Relaxed structures from a DFT study of an O vacancy near the interface of amorphous Al2O3 on amorphous InGaZn4O7

They can include metastable forms and reference structures, such as a clean host or a free molecule. Learned potentials proposed many of the starting structures, and made any amorphous part.

A periodic cell (Al52Ga11In11O154Zn44, charge +1, net moment 1 μB), relaxed in r2SCAN:
272
Lattice="11 0 0 0 11 0 0 0 25.5228" pbc="T T T"
Al 3.629 1.34 0.032
Zn 3.564 4.387 0.05
Zn 0.553 1.308 0.214
O 5.517 3.893 0.16
O 8.565 7.745 0.169
Al 10.69 4.563 0.36
Zn 2.246 6.971 0.408
Zn 10.518 7.89 0.431
Zn 5.095 8.623 0.392
Ga 6.656 0.491 0.49
O 7.014 9.721 0.588
In 7.563 5.808 0.667
O 3.216 8.84 0.797
Zn 8.611 2.307 1.408
O 2.999 5.583 1.449
O 6.012 7.186 1.448
O 3.945 1.864 1.688
O 10.409 1.542 1.825
O 6.874 1.357 2.096
O 7.728 3.978 2.054
O 0.885 7.587 2.076
In 7.747 8.442 2.134
In 5.67 3.178 2.247
O 10.849 4.458 2.152
Zn 4.472 6.48 2.402
Zn 1.365 5.675 2.595
O 8.714 6.591 2.551
Zn 2.368 8.89 2.635
Zn 10.691 10.886 2.796
Ga 3.04 0.939 3.029
O 9.527 9.344 2.992
O 1.652 10.669 3.027
Zn 0.329 2.755 3.166
O 4.845 4.838 3.38
Zn 10.482 7.651 3.49
In 8.94 4.803 3.613
O 3.786 7.872 3.621
O 6.957 9.554 3.7
O 4.387 10.905 3.748
Zn 6.311 0.525 3.763
O 2.152 2.407 3.807
O 5.405 2.396 4.312
Zn 5.231 8.931 4.429
O 1.94 5.449 4.471
O 10.171 3.34 4.708
In 3.396 3.823 4.726
Ga 8.665 10.008 4.651
O 10.282 0.153 4.802
O 0.932 8.374 4.806
Zn 5.736 5.723 4.856
O 9.91 6.33 5.049
Zn 2.596 7.283 5.074
Zn 1.059 10.335 5.149
O 7.549 4.957 5.245
O 7.665 0.47 5.358
Zn 4.32 0.56 5.602
O 6.349 7.354 5.586
In 0.337 4.825 5.758
Zn 9.439 1.638 5.862
Ga 8.128 6.831 5.929
O 8.879 8.669 5.925
In 6.495 3.106 5.955
O 2.473 0.282 6.129
O 4.792 4.486 6.168
O 4.989 9.751 6.192
O 1.862 3.599 6.626
In 10.778 7.979 6.554
O 3.276 7.685 6.835
Zn 1.5 1.67 6.939
Zn 6.617 10.728 6.853
O 5.451 1.457 7.003
O 8.155 2.6 7.129
Zn 5.342 8.108 7.229
Zn 2.888 9.614 7.311
O 0.54 6.187 7.433
O 0.836 9.512 7.408
O 10.673 1.541 7.524
O 8.643 6.776 7.76
Zn 4.657 5.06 7.984
Zn 2.31 6.8 8.218
O 6.663 9.576 8.398
Zn 4.218 1.146 8.472
Ga 1.954 3.831 8.494
O 5.575 6.689 8.533
Zn 0.021 10.864 8.499
Zn 6.988 2.163 8.626
Zn 9.696 2.9 8.55
O 2.569 2.116 8.837
O 5.915 3.885 8.933
Zn 10.16 5.74 8.879
O 3.827 10.295 8.909
Zn 7.209 5.577 9.012
In 8.277 8.469 9.04
O 3.062 5.131 9.127
O 0.357 3.986 9.378
O 8.736 4.465 9.4
O 9.471 10.109 9.557
O 5.642 1.361 9.881
O 2.358 7.664 9.898
O 8.553 2.014 10.043
Zn 5.662 10.261 10.077
O 1.127 10.972 10.121
O 10.396 7.127 10.24
O 7.454 7.112 10.418
Zn 5.444 7.307 10.372
Ga 5.361 3.078 10.56
In 2.785 9.59 10.617
Ga 8.536 0.326 10.739
In 2.181 1.674 10.9
Ga 1.033 7.209 11.047
Zn 10.765 9.851 11.137
Ga 8.43 3.633 11.152
Zn 3.385 5.166 11.215
O 4.709 8.873 11.231
Zn 0.36 4.389 11.301
O 7.164 10.342 11.313
O 3.72 3.217 11.382
O 6.662 3.894 11.567
Zn 8.901 6.96 11.68
O 9.607 4.955 11.88
O 4.886 6.159 11.948
O 3.022 0.145 12.044
O 1.112 8.774 12.023
O 9.83 0.259 12.062
O 1.641 5.741 12.092
O 0.783 2.686 12.161
O 9.309 8.624 12.629
O 8.606 2.551 12.846
Zn 6.417 5.364 12.818
Ga 10.28 1.778 12.898
Zn 4.735 7.909 12.964
Zn 7.68 9.608 13.008
O 7.941 6.29 13.629
Zn 10.939 8.579 13.572
Zn 9.723 5.539 13.741
Al 3.063 0.062 13.757
O 2.989 7.508 13.876
Al 2.033 6.033 13.993
Zn 1.7 2.745 14.082
Zn 4.538 3.138 14.1
O 6.318 8.377 14.095
O 2.83 4.395 14.182
O 0.225 6.748 14.245
O 3.314 1.665 14.294
O 0.217 1.438 14.407
O 6.371 4.05 14.406
O 4.189 9.877 14.445
Ga 8.074 3.177 14.524
O 1.643 10.049 14.649
O 7.237 10.671 14.606
O 9.815 3.922 14.75
Al 7.537 7.38 14.993
Al 2.924 8.774 15.061
Al 5.801 9.843 15.251
Al 0.421 0.128 15.518
O 9.047 7.862 15.842
O 9.8 10.444 15.836
Al 8.183 0.217 15.942
O 7.982 1.932 15.877
O 1.804 5.952 15.897
O 4.357 5.712 16.016
O 4.628 3.275 16.139
Al 3.003 4.445 16.114
Al 5.932 4.821 16.084
Al 0.235 6.759 16.077
O 1.457 3.303 16.188
Al 10.74 3.898 16.242
O 6.797 6.423 16.252
O 5.364 0.203 16.559
O 3.186 8.313 16.691
O 6.35 8.919 16.689
O 10.219 5.546 16.819
O 7.504 4.199 16.945
O 0.428 8.327 16.921
Al 9.768 9.024 16.924
O 0.91 0.604 17.047
Al 4.885 1.817 17.11
O 9.923 2.928 17.369
Al 1.631 2.061 17.521
Al 3.545 6.478 17.457
Al 8.027 2.568 17.606
Al 8.607 5.407 17.641
O 7.801 10.98 17.694
Al 6.421 7.484 17.81
O 3.306 1.577 17.907
O 3.064 4.707 17.911
Al 1.921 8.633 17.939
Al 6.112 10.266 17.971
O 6.212 2.399 18.2
O 5.038 6.551 18.466
O 7.771 6.619 18.613
O 2.383 7.124 18.643
O 9.54 9.425 18.639
O 2.268 10.074 18.827
O 1.133 2.952 18.947
O 8.8 1.89 19.143
O 5.97 8.84 19.073
Al 8.969 0.128 19.247
Al 3.361 0.4 19.249
Al 10.222 3.078 19.181
O 9.14 4.56 19.179
O 5.127 0.186 19.311
Al 2.522 4.18 19.497
Al 5.762 3.096 19.745
O 3.96 3.091 20.103
O 6.459 4.692 20.088
O 1.135 5.277 20.091
Al 5.199 5.926 20.112
O 0.759 8.431 20.059
Al 10.022 8.499 20.057
Al 8.168 5.636 20.215
O 10.697 0.256 20.255
Al 2.034 6.927 20.362
Al 1.208 10.164 20.415
O 9.369 6.986 20.483
O 7.769 10.771 20.546
O 3.569 5.564 20.641
Al 5.041 8.64 20.572
O 2.468 0.442 20.791
Al 6.128 0.341 20.877
O 10.56 3.017 20.982
O 3.31 8.317 20.974
O 5.927 2.066 21.165
O 5.869 7.162 21.193
Al 0.589 4.357 21.459
O 9.555 9.185 21.639
Al 10.761 1.408 21.691
O 5.288 9.986 21.652
Al 4.264 2.624 21.859
O 2.205 3.745 22.058
O 8.374 5.567 22.061
O 1.831 6.637 22.155
Al 9.05 7.307 22.207
Al 8.415 10.461 22.229
O 0.97 10.056 22.342
O 9.238 1.11 22.512
Al 3.297 5.323 22.531
Al 2.368 0.311 22.589
O 3.977 1.137 22.778
O 4.729 4.084 22.808
Al 2.98 8.063 22.762
O 6.846 0.306 22.978
O 1.079 1.597 22.952
O 10.792 4.811 22.984
O 7.64 7.963 22.993
Al 5.986 7.223 23.092
O 4.221 6.821 23.155
O 10.453 7.495 23.294
O 7.561 3.377 23.389
Al 8.963 4.578 23.361
Al 10.637 9.311 23.385
Al 5.075 10.553 23.389
Al 7.904 1.654 23.535
O 3.265 9.834 23.49
Al 0.831 6.349 23.685
Al 1.656 3.247 23.791
O 8.982 9.941 23.898
Al 6.05 4.218 23.999
O 2.284 5.082 24.097
O 5.76 8.86 24.102
O 6.549 5.882 24.208
O 1.955 7.852 24.247
Al 7.713 8.887 24.563
O 3.05 2.732 24.744
Al 2.135 9.561 25.027
O 5.057 0.401 25.078
O 0.413 3.146 25.123
O 9.079 4.713 25.142
O 0.311 9.536 25.092
O 8.024 1.469 25.259
O 0.346 6.131 25.441
O 2.185 0.316 25.499

A periodic cell (Al52Ga11In11O154Zn44), relaxed in r2SCAN:
272
Lattice="11 0 0 0 11 0 0 0 25.5228" pbc="T T T"
O 2.17 0.311 -0.002
Al 3.613 1.342 0.041
Zn 3.549 4.386 0.04
Zn 0.552 1.33 0.187
O 5.5 3.879 0.168
O 8.564 7.75 0.173
Al 10.682 4.578 0.359
Zn 2.258 6.95 0.369
Zn 5.084 8.624 0.376
Ga 6.651 0.494 0.492
Zn 10.52 7.9 0.453
O 7.006 9.725 0.576
In 7.563 5.817 0.667
O 3.202 8.829 0.793
Zn 8.614 2.302 1.423
O 5.997 7.194 1.441
O 2.99 5.588 1.451
O 3.94 1.86 1.701
O 10.425 1.563 1.827
O 6.866 1.355 2.105
O 7.747 3.973 2.071
O 0.863 7.598 2.126
In 7.748 8.45 2.114
In 5.681 3.186 2.244
O 10.849 4.472 2.156
Zn 4.458 6.5 2.399
Zn 1.355 5.704 2.599
O 8.661 6.589 2.562
Zn 2.373 8.889 2.627
Zn 10.723 10.892 2.761
O 9.54 9.373 2.925
O 1.665 10.665 3.048
Ga 3.044 0.946 3.053
Zn 0.333 2.767 3.172
O 4.856 4.863 3.364
In 8.947 4.813 3.635
Zn 10.476 7.703 3.568
O 3.79 7.889 3.638
O 6.946 9.588 3.646
Zn 6.273 0.564 3.796
O 2.158 2.422 3.814
O 4.372 10.932 3.811
O 5.434 2.452 4.3
Zn 5.288 8.889 4.444
O 1.972 5.46 4.467
Ga 8.653 10.055 4.57
O 10.202 3.349 4.723
In 3.418 3.828 4.709
O 10.281 0.187 4.767
Zn 5.773 5.713 4.841
O 0.906 8.373 4.9
O 9.937 6.279 5.023
Zn 2.591 7.318 5.098
Zn 1.016 10.328 5.176
O 7.669 0.48 5.344
O 7.567 4.955 5.284
O 6.362 7.337 5.6
Zn 4.283 0.433 5.697
O 8.921 8.641 5.701
In 0.379 4.832 5.755
Zn 9.458 1.626 5.889
Ga 8.151 6.863 5.927
In 6.469 3.101 6.009
O 4.783 4.51 6.146
O 2.428 0.221 6.185
O 5.128 9.721 6.189
O 1.867 3.578 6.626
In 10.708 7.976 6.656
O 3.288 7.729 6.851
Zn 6.686 10.733 6.893
O 5.426 1.429 6.984
Zn 1.524 1.647 7.024
O 8.162 2.569 7.112
Zn 5.372 8.142 7.287
O 0.59 6.166 7.412
Zn 2.75 9.577 7.442
O 0.739 9.526 7.506
O 10.683 1.526 7.568
O 8.895 7.018 7.698
Zn 4.676 5.119 7.953
Zn 2.317 6.808 8.224
Zn 4.24 1.132 8.515
Ga 1.983 3.841 8.503
O 5.644 6.697 8.548
O 6.768 9.6 8.458
Zn 7.055 2.156 8.645
Zn 9.747 2.916 8.578
Zn 0.032 10.894 8.666
O 2.586 2.12 8.845
O 5.894 3.847 8.817
Zn 10.184 5.766 8.903
O 3.846 10.271 8.891
O 3.088 5.164 9.082
In 8.389 8.509 9.203
O 8.762 4.493 9.304
Zn 7.131 5.48 9.255
O 0.384 4.021 9.37
O 9.508 10.194 9.718
O 5.702 1.387 9.868
O 2.343 7.742 9.857
O 8.566 2.057 10.05
Zn 5.703 10.294 10.13
O 10.381 7.197 10.214
O 1.191 0.027 10.257
Zn 5.495 7.345 10.386
Ga 5.368 3.115 10.511
O 7.506 7.112 10.47
In 2.84 9.631 10.683
Ga 8.553 0.415 10.873
In 2.22 1.738 10.984
Ga 1.016 7.318 11.034
Ga 8.463 3.644 11.171
Zn 3.378 5.257 11.22
O 4.758 8.881 11.249
O 3.737 3.321 11.308
O 6.693 4.122 11.32
Zn 0.413 4.41 11.343
Zn 10.805 10.066 11.434
O 7.175 10.393 11.399
O 3.563 0.331 11.776
O 9.626 4.967 11.818
Zn 8.972 6.962 11.775
O 4.921 6.183 11.913
O 1.645 5.825 12.027
O 1.189 8.855 12.026
O 0.757 2.69 12.133
O 9.786 0.476 12.216
O 9.419 8.685 12.622
Zn 6.45 5.372 12.826
O 8.435 2.67 12.883
Zn 4.728 7.858 12.987
Zn 7.753 9.569 13.044
Ga 10.177 2.043 13.171
Al 4.165 0.521 13.389
O 8.033 6.292 13.608
Zn 0.01 8.608 13.69
Zn 9.646 5.276 13.793
O 2.995 7.546 13.859
Ga 6.889 2.205 13.99
Zn 4.416 3.307 13.986
Al 1.99 6.086 14.02
O 3.272 1.758 14.12
Zn 1.609 2.745 14.104
O 6.314 8.305 14.111
O 2.773 4.462 14.178
O 0.208 6.699 14.214
O 6.177 4.158 14.317
O 4.22 9.993 14.329
O 0.274 1.275 14.386
O 10.565 3.752 14.367
O 7.253 10.553 14.651
O 1.243 9.641 14.82
Al 2.852 8.922 14.937
Al 7.577 7.34 14.988
Al 5.777 9.757 15.271
Al 0.393 0.03 15.539
O 7.819 1.883 15.751
O 9.047 7.874 15.842
Al 8.151 0.196 15.985
Al 5.912 4.782 16.031
O 4.369 5.727 16.019
O 1.806 5.995 15.953
Al 0.181 6.727 16.039
O 9.753 10.46 15.971
O 4.579 3.262 16.139
Al 10.786 3.802 16.094
Al 3.001 4.448 16.116
O 1.525 3.268 16.224
O 6.884 6.368 16.262
O 5.317 0.151 16.552
O 10.086 5.437 16.558
O 3.184 8.419 16.581
O 6.294 8.864 16.712
O 0.967 0.543 17.037
O 7.384 4.154 16.986
Al 9.754 8.996 16.971
Al 4.856 1.794 17.077
O 0.344 8.197 17.063
O 9.889 2.88 17.221
Al 3.533 6.494 17.425
Al 1.643 2.021 17.508
Al 7.979 2.54 17.468
Al 8.515 5.398 17.509
O 7.735 10.947 17.723
Al 6.426 7.457 17.823
Al 1.932 8.659 17.824
O 3.307 1.552 17.932
O 3.067 4.739 17.918
Al 6.067 10.229 17.973
O 6.176 2.315 18.192
O 5.033 6.554 18.462
O 7.788 6.61 18.598
O 2.432 7.207 18.63
O 9.508 9.428 18.68
O 2.214 10.04 18.841
O 1.107 2.946 18.911
O 8.799 1.887 19.045
Al 10.202 3.076 19.072
O 9.175 4.577 19.067
O 6.006 8.819 19.106
Al 8.931 0.129 19.224
Al 3.323 0.354 19.239
O 5.078 0.116 19.323
Al 2.511 4.185 19.47
Al 5.752 3.085 19.701
O 3.949 3.107 20.1
O 6.464 4.676 20.062
O 1.142 5.298 20.067
Al 8.203 5.61 20.146
Al 5.203 5.915 20.099
Al 10.014 8.489 20.07
O 0.74 8.407 20.165
O 10.68 0.251 20.271
Al 2.03 6.963 20.338
Al 1.183 10.146 20.423
O 9.373 6.968 20.482
O 3.574 5.577 20.646
Al 5.048 8.634 20.581
O 7.76 10.812 20.561
Al 6.1 0.331 20.836
O 2.45 0.424 20.792
O 10.527 3.034 20.925
O 3.318 8.333 20.991
O 5.91 2.054 21.138
O 5.857 7.147 21.209
Al 0.564 4.365 21.416
O 9.516 9.176 21.649
Al 10.74 1.436 21.66
O 5.309 9.982 21.669
Al 4.269 2.622 21.837
O 2.177 3.764 22.05
O 8.367 5.538 22.032
O 1.832 6.637 22.15
Al 9.03 7.287 22.196
Al 8.409 10.486 22.228
O 0.957 10.06 22.374
O 9.235 1.133 22.525
Al 3.28 5.329 22.509
Al 2.35 0.316 22.583
O 3.962 1.146 22.777
O 4.712 4.074 22.817
Al 2.975 8.065 22.759
O 1.06 1.613 22.939
O 6.844 0.313 23.024
O 10.786 4.804 22.97
O 7.635 7.923 23.019
Al 5.973 7.21 23.093
O 4.208 6.819 23.178
Al 8.954 4.575 23.348
O 10.434 7.486 23.291
O 7.548 3.375 23.409
Al 10.618 9.303 23.38
Al 5.074 10.566 23.388
O 3.26 9.843 23.501
Al 7.903 1.657 23.555
Al 0.817 6.352 23.667
Al 1.634 3.261 23.77
O 8.97 9.944 23.899
Al 6.034 4.21 24.002
O 2.275 5.088 24.1
O 5.754 8.859 24.1
O 6.53 5.871 24.226
O 1.938 7.86 24.239
Al 7.705 8.886 24.554
O 3.009 2.729 24.759
Al 2.119 9.563 25.018
O 5.044 0.409 25.09
O 0.392 3.161 25.115
O 9.074 4.73 25.136
O 0.295 9.532 25.102
O 8.033 1.473 25.281
O 0.347 6.144 25.446

A periodic cell (Al52Ga11In11O154Zn44), relaxed in r2SCAN:
272
Lattice="11 0 0 0 11 0 0 0 25.5228" pbc="T T T"
Al 3.627 1.348 0.056
Zn 3.56 4.389 0.057
Zn 0.557 1.323 0.219
O 5.515 3.892 0.182
O 8.566 7.758 0.173
Al 10.685 4.574 0.35
Zn 2.251 6.969 0.384
Zn 10.52 7.908 0.442
Zn 5.09 8.637 0.375
Ga 6.648 0.504 0.512
O 7.01 9.735 0.576
In 7.565 5.819 0.673
O 3.211 8.843 0.797
Zn 8.62 2.31 1.429
O 6.008 7.201 1.43
O 2.992 5.6 1.451
O 3.955 1.872 1.714
O 10.424 1.558 1.844
O 6.869 1.371 2.123
O 7.757 3.981 2.079
O 10.852 4.472 2.142
O 0.868 7.606 2.087
In 7.744 8.456 2.123
In 5.695 3.196 2.289
Zn 4.464 6.521 2.395
Zn 1.349 5.704 2.588
O 8.685 6.6 2.566
Zn 2.357 8.9 2.639
Zn 10.729 10.898 2.818
O 9.536 9.369 2.956
O 1.676 10.684 3.038
Ga 3.046 0.956 3.065
Zn 0.333 2.782 3.174
O 4.877 4.879 3.34
Zn 10.484 7.691 3.533
In 8.942 4.824 3.65
O 3.792 7.91 3.63
O 6.944 9.582 3.659
Zn 6.316 0.613 3.842
O 2.162 2.444 3.81
O 4.408 10.986 3.824
O 5.466 2.502 4.419
O 1.95 5.471 4.452
Zn 5.238 8.987 4.451
Ga 8.646 10.021 4.605
O 10.2 3.372 4.718
In 3.426 3.855 4.684
O 10.279 0.17 4.799
O 0.929 8.38 4.836
Zn 5.736 5.767 4.854
O 9.956 6.307 5.04
Zn 2.606 7.307 5.091
O 7.562 5.024 5.288
Zn 1.016 10.328 5.267
O 7.659 0.441 5.355
O 6.359 7.406 5.574
Zn 4.333 0.609 5.691
In 0.382 4.833 5.76
O 8.932 8.646 5.795
Zn 9.428 1.591 5.907
Ga 8.134 6.873 5.919
O 4.647 4.678 6.112
O 2.478 0.297 6.157
In 6.46 3.251 6.2
O 5.014 9.79 6.223
In 10.765 7.963 6.603
O 1.861 3.61 6.669
O 3.278 7.737 6.843
Zn 6.637 10.817 6.915
Zn 1.555 1.685 7.011
O 5.415 1.48 7.094
O 8.187 2.447 7.163
Zn 5.388 8.164 7.242
O 0.599 6.186 7.425
O 0.818 9.552 7.374
Zn 2.928 9.651 7.356
O 10.731 1.532 7.55
O 8.75 6.907 7.734
Zn 4.671 5.119 8.002
O 6.248 4.052 8.214
Zn 2.379 6.797 8.233
O 6.731 9.585 8.394
Zn 9.698 2.889 8.503
Ga 1.978 3.856 8.537
O 5.589 6.764 8.537
Zn 4.274 1.261 8.646
Zn 0.072 10.874 8.557
Zn 6.947 2.378 8.848
O 2.575 2.146 8.919
Zn 7.287 5.642 8.858
Zn 10.252 5.763 8.929
O 3.847 10.365 8.957
O 3.127 5.119 9.176
In 8.321 8.498 9.17
O 8.803 4.497 9.282
O 0.385 4.035 9.393
O 9.506 10.162 9.577
O 2.331 7.728 9.854
Zn 5.661 10.219 10.042
O 5.689 1.408 10.055
O 8.571 2.07 10.075
O 10.426 7.186 10.235
O 1.131 10.984 10.189
O 7.513 7.064 10.434
Zn 5.494 7.281 10.395
Ga 8.529 0.357 10.71
In 2.803 9.6 10.663
In 2.18 1.673 10.99
Ga 8.446 3.754 11.034
Ga 1.068 7.231 11.063
O 4.73 8.855 11.235
O 7.193 10.289 11.238
O 6.642 3.955 11.298
Zn 3.489 5.005 11.294
Zn 10.743 9.938 11.263
Zn 0.402 4.404 11.355
Ga 5.571 2.403 11.648
O 3.782 3.08 11.628
O 9.618 4.992 11.792
Zn 8.974 6.936 11.763
O 4.904 6.151 11.921
O 1.691 5.737 12.049
O 1.146 8.812 12.016
O 3.082 0.144 12.088
O 9.707 0.364 12.118
O 0.706 2.654 12.105
O 9.346 8.689 12.566
Zn 6.415 5.316 12.75
Ga 10.204 1.874 12.977
O 8.63 2.867 12.994
Zn 4.709 7.858 12.969
Zn 7.671 9.578 12.966
O 7.99 6.207 13.599
Zn 10.953 8.62 13.584
Al 2.988 0.049 13.809
Zn 9.344 4.875 13.754
O 3.013 7.434 13.889
Ga 7.046 2.404 13.969
Zn 4.327 3.087 14.012
Al 1.944 6.005 14.018
O 6.351 8.346 14.049
Zn 1.52 2.843 14.143
O 2.814 4.414 14.205
O 0.316 6.903 14.241
O 6.184 4.121 14.315
O 0.168 1.344 14.387
O 3.091 1.635 14.399
O 4.149 9.841 14.434
O 10.846 4.08 14.456
O 7.189 10.677 14.542
O 1.602 9.996 14.668
Al 7.561 7.325 14.942
Al 2.889 8.715 15.042
Al 5.765 9.813 15.213
Al 0.395 0.105 15.539
O 7.834 1.93 15.696
O 8.999 7.907 15.81
O 9.759 10.451 15.837
Al 8.147 0.221 15.893
Al 5.899 4.806 16.014
O 4.338 5.714 16.048
O 1.731 5.889 15.967
Al 0.177 6.781 16.001
O 4.603 3.249 16.115
Al 3.018 4.419 16.135
Al 10.916 3.998 16.189
O 6.791 6.416 16.212
O 1.566 3.252 16.29
O 5.338 0.191 16.52
O 10.108 5.569 16.683
O 3.14 8.291 16.682
O 6.264 8.902 16.663
O 7.407 4.206 16.947
O 0.37 8.312 16.942
Al 9.724 9.029 16.915
O 0.862 0.569 17.085
Al 4.857 1.802 17.08
O 9.903 3.022 17.197
Al 8.012 2.593 17.426
Al 1.637 2.007 17.543
Al 3.513 6.469 17.469
Al 8.555 5.394 17.569
O 7.774 10.946 17.638
Al 6.403 7.471 17.776
O 3.304 1.532 17.928
Al 1.878 8.614 17.915
Al 6.088 10.247 17.929
O 3.098 4.706 17.952
O 6.199 2.349 18.167
O 5.008 6.599 18.484
O 7.755 6.612 18.578
O 9.521 9.435 18.637
O 2.356 7.128 18.655
O 2.237 10.041 18.83
O 1.106 2.937 18.942
O 8.838 1.883 18.964
Al 10.207 3.096 19.076
O 9.143 4.574 19.12
O 6.022 8.843 19.073
Al 8.958 0.137 19.185
Al 3.35 0.347 19.242
O 5.11 0.143 19.293
Al 2.513 4.172 19.506
Al 5.757 3.09 19.689
Al 9.999 8.507 20.048
O 3.957 3.089 20.11
O 6.446 4.686 20.06
O 1.123 5.279 20.091
Al 5.187 5.924 20.102
O 0.733 8.422 20.098
Al 8.163 5.634 20.164
O 10.687 0.256 20.257
Al 2.017 6.931 20.364
Al 1.189 10.155 20.416
O 9.341 6.994 20.464
O 7.787 10.83 20.527
Al 5.061 8.635 20.554
O 3.564 5.563 20.657
Al 6.124 0.334 20.818
O 2.467 0.419 20.785
O 10.509 3.025 20.932
O 3.325 8.322 20.975
O 5.941 2.058 21.122
O 5.867 7.153 21.197
Al 0.547 4.348 21.436
O 9.525 9.188 21.633
O 5.318 9.986 21.642
Al 10.747 1.431 21.66
Al 4.309 2.613 21.84
O 8.363 5.556 22.033
O 2.167 3.765 22.055
O 1.83 6.648 22.157
Al 9.034 7.301 22.19
Al 8.419 10.493 22.213
O 0.967 10.053 22.349
O 9.243 1.133 22.524
Al 3.283 5.319 22.524
Al 2.365 0.314 22.576
O 3.984 1.14 22.764
O 4.72 4.069 22.82
Al 2.985 8.067 22.755
O 1.075 1.604 22.929
O 6.854 0.315 23
O 10.772 4.813 22.975
O 7.639 7.939 23.011
Al 5.981 7.215 23.089
O 4.216 6.816 23.166
O 10.442 7.496 23.278
O 7.549 3.374 23.406
Al 8.943 4.587 23.351
Al 10.628 9.311 23.375
Al 5.086 10.569 23.376
O 3.268 9.846 23.489
Al 7.91 1.656 23.558
Al 0.819 6.354 23.672
Al 1.651 3.249 23.778
O 8.978 9.949 23.887
Al 6.038 4.213 24.014
O 2.279 5.085 24.102
O 5.757 8.868 24.092
O 6.542 5.875 24.216
O 1.951 7.864 24.241
Al 7.711 8.896 24.553
O 3.033 2.732 24.76
Al 2.131 9.569 25.02
O 5.055 0.418 25.085
O 0.401 3.151 25.113
O 9.071 4.726 25.138
O 0.306 9.542 25.088
O 8.028 1.476 25.286
O 0.341 6.144 25.436
O 2.183 0.32 25.517
